Relaxed crystal structures

Ta4OsC3 (P63/mmc), relaxed in r2SCAN:
{"group": "P6_3/mmc", "cell": {"a": 3.102, "c": 24.012}, "sites": [["Ta", "4f", "1/3", "2/3", 0.0554], ["Ta", "4e", 0, 0, 0.1607], ["Os", "2c", "1/3", "2/3", 0.25], ["C", "2a", 0, 0, 0], ["C", "4f", "2/3", "1/3", 0.1097]]}

Ta3C2 (R-3m), relaxed in r2SCAN:
{"group": "R-3m", "cell": {"a": 3.128, "c": 45.108}, "sites": [["Ta", "6c", 0, 0, 0.3039], ["Ta", "6c", 0, 0, 0.0847], ["Ta", "6c", 0, 0, 0.1941], ["C", "3a", 0, 0, 0], ["C", "6c", 0, 0, 0.3913], ["C", "3b", 0, 0, 0.5]]}

Ta6C5 (P3112), relaxed in r2SCAN:
{"group": "P3_112", "cell": {"a": 5.452, "c": 15.368}, "sites": [["Ta", "6c", 0.1259, 0.2391, 0.4125], ["Ta", "6c", 0.1095, 0.5711, 0.2504], ["Ta", "6c", 0.4589, 0.2218, 0.2507], ["C", "3a", 0.1104, 0.8896, "1/3"], ["C", "3a", 0.4439, 0.5561, "1/3"], ["C", "3a", 0.7767, 0.2233, "1/3"], ["C", "3b", 0.4447, 0.5553, "5/6"], ["C", "3b", 0.7804, 0.2196, "5/6"]]}

Ta3C2 (P-3m1), relaxed in r2SCAN:
{"group": "P-3m1", "cell": {"a": 3.127, "c": 22.555}, "sites": [["Ta", "1a", 0, 0, 0], ["Ta", "2d", "2/3", "1/3", 0.1156], ["Ta", "2d", "1/3", "2/3", 0.2275], ["Ta", "2d", "2/3", "1/3", 0.3355], ["Ta", "2d", "1/3", "2/3", 0.446], ["C", "2d", "1/3", "2/3", 0.0579], ["C", "2c", 0, 0, 0.1736], ["C", "2c", 0, 0, 0.3908]]}
